Relaxed surfaces of BiP3S3La7 (R3)

Miller indices refer to the conventional cell with roughly a = 11.3 Å, c = 10.5 Å. A slab's termination, or an adsorbate's site, needn't be the most stable one. Unless it was free, the lattice is the bulk crystal's, which may come from another functional.

A (3-2-12) slab (4 Bi, 28 La, 12 P and 12 S atoms), relaxed in r2SCAN with the first 28 atoms held:
56
Lattice="9.6206 0 0 -1.9084 13.457 0 0 0 25.0379" pbc="T T F"
La 2.951 8.623 10.861
La 6.616 1.065 10.997
P 3.823 1.93 11.018
La 1.014 3.004 11.027
P 7.703 3.856 10.978
S 1.929 5.819 11.011
La 8.621 6.706 10.971
P 5.783 7.659 11.005
S 3.909 11.523 10.989
La 1.106 12.474 11.015
Bi 7.697 13.449 10.995
La 4.838 4.807 11.136
S 0.01 9.594 11.055
La 6.692 10.438 11.067
La 7.761 3.819 13.902
La 3.811 1.903 14.012
P 0.973 2.856 14.046
S -0.901 6.72 14.03
Bi 2.886 8.646 14.036
La -0.102 9.719 14.038
P 0.984 12.51 14.019
S 6.74 1.016 14.052
S 4.82 4.791 14.096
La 1.881 5.635 14.108
La 5.916 7.671 14.056
P 6.725 10.583 14.059
La 3.916 11.657 14.068
La 0.027 0.004 14.177
Bi 4.806 4.785 7.542
La -1.848 13.407 7.931
S 6.768 0.903 8.004
S 0.974 2.833 7.976
P -0.951 6.757 8.009
P 2.867 8.706 7.953
S 6.753 10.628 7.98
P 0.967 12.451 7.961
La 7.816 3.855 8.133
La 1.835 5.887 8.1
La 5.82 7.792 8.105
La 3.812 11.507 8.135
La 3.81 1.791 8.151
La 0.031 9.607 8.169
La 6.709 0.839 16.931
La 1.1 2.872 16.926
La 4.736 4.925 16.948
La -0.902 6.849 16.924
La 6.686 10.551 16.912
La 1.031 12.467 16.865
S 3.893 1.865 17.034
P 1.93 5.783 17.081
P 5.798 7.713 17.066
La 2.961 8.649 17.149
S 0.017 9.672 17.068
P 3.848 11.538 17.098
S -1.879 13.427 17.121
Bi 7.715 3.839 17.487
